Relaxed crystal structures

BaSrGe2 (Pmmn), relaxed in r2SCAN:
{"group": "Pmmn", "origin": 2, "cell": {"a": 4.939, "b": 4.248, "c": 11.757}, "sites": [["Ba", "2a", 0.25, 0.25, 0.1147], ["Sr", "2b", 0.25, 0.75, 0.3892], ["Ge", "2a", 0.25, 0.25, 0.8045], ["Ge", "2b", 0.25, 0.75, 0.6712]]}

CsBa3Ge4 (Pmmn), relaxed in r2SCAN:
{"group": "Pmmn", "origin": 2, "cell": {"a": 5.182, "b": 4.232, "c": 25.32}, "sites": [["Cs", "2a", 0.25, 0.25, 0.0534], ["Ba", "2b", 0.25, 0.75, 0.2054], ["Ba", "2b", 0.25, 0.75, 0.6836], ["Ba", "2a", 0.25, 0.25, 0.5538], ["Ge", "2a", 0.25, 0.25, 0.8845], ["Ge", "2b", 0.25, 0.75, 0.8257], ["Ge", "2b", 0.25, 0.75, 0.3511], ["Ge", "2a", 0.25, 0.25, 0.4122]]}

NaBa3Ge4 (Pmmn), relaxed in r2SCAN:
{"group": "Pmmn", "origin": 2, "cell": {"a": 5.027, "b": 4.209, "c": 23.775}, "sites": [["Na", "2a", 0.25, 0.25, 0.0456], ["Ba", "2b", 0.25, 0.75, 0.1823], ["Ba", "2b", 0.25, 0.75, 0.6992], ["Ba", "2a", 0.25, 0.25, 0.5577], ["Ge", "2a", 0.25, 0.25, 0.9177], ["Ge", "2b", 0.25, 0.75, 0.8544], ["Ge", "2b", 0.25, 0.75, 0.3396], ["Ge", "2a", 0.25, 0.25, 0.4044]]}

CsSr3Ge4 (Pmmn), relaxed in r2SCAN:
{"group": "Pmmn", "origin": 2, "cell": {"a": 4.93, "b": 4.16, "c": 24.461}, "sites": [["Cs", "2a", 0.25, 0.25, 0.057], ["Sr", "2b", 0.25, 0.75, 0.2119], ["Sr", "2b", 0.25, 0.75, 0.6794], ["Sr", "2a", 0.25, 0.25, 0.553], ["Ge", "2a", 0.25, 0.25, 0.8754], ["Ge", "2b", 0.25, 0.75, 0.8132], ["Ge", "2b", 0.25, 0.75, 0.3523], ["Ge", "2a", 0.25, 0.25, 0.4175]]}

CsCa3Ge4 (Pmmn), relaxed in r2SCAN:
{"group": "Pmmn", "origin": 2, "cell": {"a": 4.656, "b": 4.04, "c": 23.874}, "sites": [["Cs", "2a", 0.25, 0.25, 0.0624], ["Ca", "2b", 0.25, 0.75, 0.222], ["Ca", "2b", 0.25, 0.75, 0.673], ["Ca", "2a", 0.25, 0.25, 0.5517], ["Ge", "2a", 0.25, 0.25, 0.8642], ["Ge", "2b", 0.25, 0.75, 0.8002], ["Ge", "2b", 0.25, 0.75, 0.355], ["Ge", "2a", 0.25, 0.25, 0.4225]]}

CsBaSr2Ge4 (Pmmn), relaxed in r2SCAN:
{"group": "Pmmn", "origin": 2, "cell": {"a": 5.002, "b": 4.187, "c": 24.764}, "sites": [["Cs", "2a", 0.25, 0.25, 0.0557], ["Sr", "2b", 0.25, 0.75, 0.2076], ["Sr", "2b", 0.25, 0.75, 0.6849], ["Ba", "2a", 0.25, 0.25, 0.5548], ["Ge", "2a", 0.25, 0.25, 0.8785], ["Ge", "2b", 0.25, 0.75, 0.8172], ["Ge", "2b", 0.25, 0.75, 0.3446], ["Ge", "2a", 0.25, 0.25, 0.4078]]}

CsBa2LaGe4 (Pmmn), relaxed in r2SCAN:
{"group": "Pmmn", "origin": 2, "cell": {"a": 4.947, "b": 4.17, "c": 25.514}, "sites": [["Cs", "2a", 0.25, 0.25, 0.0547], ["Ba", "2b", 0.25, 0.75, 0.2111], ["Ba", "2b", 0.25, 0.75, 0.6787], ["La", "2a", 0.25, 0.25, 0.5497], ["Ge", "2a", 0.25, 0.25, 0.8811], ["Ge", "2b", 0.25, 0.75, 0.8232], ["Ge", "2b", 0.25, 0.75, 0.3623], ["Ge", "2a", 0.25, 0.25, 0.4255]]}

CsBa2CaGe4 (Pmmn), relaxed in r2SCAN:
{"group": "Pmmn", "origin": 2, "cell": {"a": 4.974, "b": 4.173, "c": 25.029}, "sites": [["Cs", "2a", 0.25, 0.25, 0.0557], ["Ba", "2b", 0.25, 0.75, 0.2145], ["Ba", "2b", 0.25, 0.75, 0.6734], ["Ca", "2a", 0.25, 0.25, 0.5491], ["Ge", "2a", 0.25, 0.25, 0.8792], ["Ge", "2b", 0.25, 0.75, 0.8202], ["Ge", "2b", 0.25, 0.75, 0.3657], ["Ge", "2a", 0.25, 0.25, 0.4278]]}

RbCa3Ge4 (Pmmn), relaxed in r2SCAN:
{"group": "Pmmn", "origin": 2, "cell": {"a": 4.655, "b": 4.038, "c": 23.135}, "sites": [["Rb", "2a", 0.25, 0.25, 0.0584], ["Ca", "2b", 0.25, 0.75, 0.213], ["Ca", "2b", 0.25, 0.75, 0.6787], ["Ca", "2a", 0.25, 0.25, 0.5534], ["Ge", "2a", 0.25, 0.25, 0.8763], ["Ge", "2b", 0.25, 0.75, 0.81], ["Ge", "2b", 0.25, 0.75, 0.3503], ["Ge", "2a", 0.25, 0.25, 0.42]]}

CsBaSr2Ge4 (Cmm2), relaxed in r2SCAN:
{"group": "Cmm2", "cell": {"a": 9.893, "b": 8.504, "c": 27.074}, "sites": [["Ba", "2a", 0, 0, 0.0006], ["Ba", "2b", 0, 0.5, 0], ["Ge", "4c", 0.25, 0.25, 0.0385], ["Ge", "4d", 0.2498, 0, 0.0961], ["Sr", "4e", 0, 0.2502, 0.1212], ["Sr", "4d", 0.2501, 0, 0.2172], ["Ge", "4e", 0, 0.2502, 0.2444], ["Ge", "2a", 0, 0, 0.3027], ["Ge", "2b", 0, 0.5, 0.303], ["Sr", "4c", 0.25, 0.25, 0.3303], ["Sr", "2a", 0, 0, 0.426], ["Sr", "2b", 0, 0.5, 0.4274], ["Ge", "4c", 0.25, 0.25, 0.4509], ["Ge", "4d", 0.2507, 0, 0.5083], ["Ba", "4e", 0, 0.2369, 0.5495], ["Cs", "4d", 0.3184, 0, 0.6501], ["Ge", "4e", 0, 0.1523, 0.6819], ["Ge", "4d", 0.1265, 0, 0.7472], ["Cs", "4c", 0.25, 0.25, 0.834]]}

CsBaSr2Ge4 (Pmmn), relaxed in r2SCAN:
{"group": "Pmmn", "origin": 2, "cell": {"a": 4.84, "b": 7.042, "c": 15.663}, "sites": [["Cs", "2a", 0.25, 0.25, 0.0238], ["Ba", "2b", 0.25, 0.75, 0.4754], ["Sr", "2a", 0.25, 0.25, 0.3004], ["Sr", "2b", 0.25, 0.75, 0.2217], ["Ge", "4e", 0.25, 0.0638, 0.6544], ["Ge", "4e", 0.25, 0.5682, 0.8104]]}
